Relaxed surfaces of SiP2O7NH3 (P3)

Miller indices refer to the conventional cell with roughly a = 4.6 Å, c = 7.0 Å. A slab's termination, or an adsorbate's site, needn't be the most stable one. Unless it was free, the lattice is the bulk crystal's, which may come from another functional.

A (01-11) slab (9 H, 3 N, 21 O, 6 P and 3 Si atoms), relaxed in r2SCAN+rVV10 with the first 16 atoms held:
42
Lattice="4.6701 0 0 -2.335 8.1218 0 0 0 24.4075" pbc="T T F"
O 1.828 7.8 10.367
O 2.857 2.171 10.533
P 0 0.065 11.733
O 1.446 0.488 11.778
O 0.913 2.947 11.884
O 0 5.266 11.856
Si 2.335 1.991 12.181
H -1.493 6.112 12.327
H 1.466 6.135 12.368
O 3.731 0.925 12.539
P 0 3.946 12.613
N 2.335 6.677 12.6
O 3.234 3.397 12.668
H 2.362 6.862 13.633
O 1.828 1.692 13.875
O 0.522 4.185 14.04
O -0.42 6.241 6.368
P -0.013 6.483 7.734
O 1.449 6.941 8.001
O 3.33 1.144 8.338
H 0.854 4.373 8.41
O 2.336 3.467 8.45
H -0.858 4.396 8.457
N 0.012 4.953 8.647
O -0.95 7.305 8.665
Si 4.611 0.1 8.768
O 0.919 1.496 9.034
P 2.355 2.11 9.065
H 0.05 5.118 9.661
P 2.272 2.001 15.286
O 2.178 7.042 15.28
O 3.709 2.452 15.475
Si 0.028 4 15.606
O 3.237 4.795 15.67
H 0.768 7.945 15.678
H -0.963 8.001 15.715
N 2.251 0.389 15.998
O 1.267 2.797 16.096
P 2.31 5.908 16.335
O 0.889 5.193 16.392
H 2.257 0.384 17.022
O 2.781 6.376 17.641

A (11-20) slab (15 H, 5 N, 35 O, 10 P and 5 Si atoms), relaxed in r2SCAN+rVV10 with the first 22 atoms held:
70
Lattice="7.0432 0 0 0 8.0888 0 0 0 25.9416" pbc="T T F"
O 0.951 2.704 11.153
O 0.951 0.218 11.544
O 0.951 5.167 11.53
H 3.475 6.223 11.473
O 5.915 3.823 12.027
H 3.475 2.225 12.096
O 5.915 6.99 12.077
O 5.915 1.319 12.459
Si 7.017 0 12.966
N 3.828 2.696 12.966
P 5.57 2.696 12.966
H 3.475 3.685 12.993
P 1.454 5.393 12.966
O 2.976 5.393 12.966
O 0.951 6.749 13.488
H 3.475 2.179 13.808
O 0.951 1.122 13.865
O 0.951 4.262 13.879
O 5.915 2.946 14.412
H 3.475 6.27 14.431
O 5.915 7.868 14.362
O 5.915 5.364 14.794
O 1.408 4.811 6.707
O 5.822 3.69 7.096
H 3.637 1.663 7.526
O 6.189 1.211 7.693
P 1.368 5.447 8.011
O 0.391 6.781 8.014
P 5.699 2.674 8.115
H 3.425 3.201 8.055
N 3.925 2.324 8.247
O 2.757 6.054 8.388
Si 6.957 0.087 8.616
O 1.147 0.972 9.232
H 3.637 1.958 9.185
O 0.938 4.511 9.185
H 3.027 6.262 9.333
O 6.048 2.906 9.59
O 5.822 7.872 9.742
O 5.852 5.368 10.135
Si 7.017 4.105 10.574
P 1.529 1.366 10.714
O 3.035 1.412 10.734
P 5.414 6.704 10.69
N 3.787 6.776 10.669
H 3.494 7.753 10.805
P 1.548 1.418 15.232
O 3.053 1.411 15.21
P 5.43 6.729 15.227
H 3.476 7.722 15.245
Si 7.014 4.048 15.337
N 3.803 6.747 15.27
O 1.014 2.72 15.806
O 1.127 0.25 16.197
O 0.854 5.226 16.272
H 3.215 6.153 16.633
H 3.786 1.959 16.74
O 5.791 7.124 16.691
O 5.993 3.573 16.78
Si 0.022 7.932 17.312
O 2.936 5.803 17.541
N 4.036 2.247 17.711
P 1.436 5.417 17.714
O 6.453 1.245 17.872
P 5.78 2.697 18.005
H 3.469 3.072 17.957
O 0.748 6.822 18.235
H 3.762 1.513 18.364
O 1.269 4.3 18.637
O 5.771 3.194 19.362

A (11-21) slab (15 H, 5 N, 35 O, 10 P and 5 Si atoms), relaxed in r2SCAN+rVV10 with the first 26 atoms held:
70
Lattice="8.0888 0 0 -4.0444 7.4202 0 0 0 24.6707" pbc="T T F"
H -2.225 4.494 10.31
P -2.696 6.756 10.477
O -0.218 1.925 10.581
O 2.922 1.92 10.567
N -2.696 5.103 11.024
H 4.404 4.776 11.161
O 2.696 4.294 11.293
O 1.099 0.118 11.74
O 4.265 0.103 11.693
P 2.696 2.85 11.772
H -2.179 5.033 11.935
O 6.769 0.239 12.103
Si 0 1.445 12.238
O 1.34 2.536 12.426
H 1.819 5.229 12.527
P 5.393 0.071 12.693
O -1.122 2.655 12.784
O 3.827 2.659 12.797
N 1.348 5.838 13.241
H 0.36 5.511 13.378
O -1.348 5.029 13.509
O 0.221 0.838 13.91
O 5.143 0.853 13.957
P -1.348 3.584 13.988
H 1.866 5.768 14.152
O 2.725 0.974 14.32
O 3.216 0.739 5.824
P 2.564 1.103 7.063
O 1.749 2.441 7.125
O 1.267 0.081 7.317
O 2.643 6.512 7.413
H 2.132 3.213 7.61
O 0.159 5.461 7.559
Si 3.874 7.409 7.987
P 1.388 5.899 8.246
O 3.515 1.128 8.307
O 7.231 1.451 8.251
H -0.687 4.191 8.437
N 2.142 4.526 8.786
O -1.257 3.72 9.132
H 2.992 4.691 9.31
H 1.556 4.026 9.447
O 1.157 6.939 9.385
P 6.802 2.208 9.526
O 4.208 6.745 9.491
Si 4.002 0.711 9.907
O -1.344 6.887 9.863
O 5.384 1.925 9.981
Si 4.049 2.153 14.536
O 5.411 3.273 14.649
H -2.175 5.813 14.804
P 1.37 0.568 14.902
O -0.151 3.439 14.959
O 2.897 3.33 15.152
N -2.569 6.49 15.456
O 2.289 5.595 15.785
H -3.277 6.141 16.09
O 0.952 1.349 16.189
O 4.488 1.639 16.168
Si 0.146 2.743 16.402
P 2.654 4.208 16.417
H 2.195 6.423 16.446
O -1.293 2.521 17.083
O 1.254 3.712 17.078
P 5.566 1.442 17.238
O 6.214 0.105 17.278
O 3.71 4.256 17.433
N 4.817 1.838 18.623
H 4.33 2.733 18.565
H 5.344 1.709 19.472
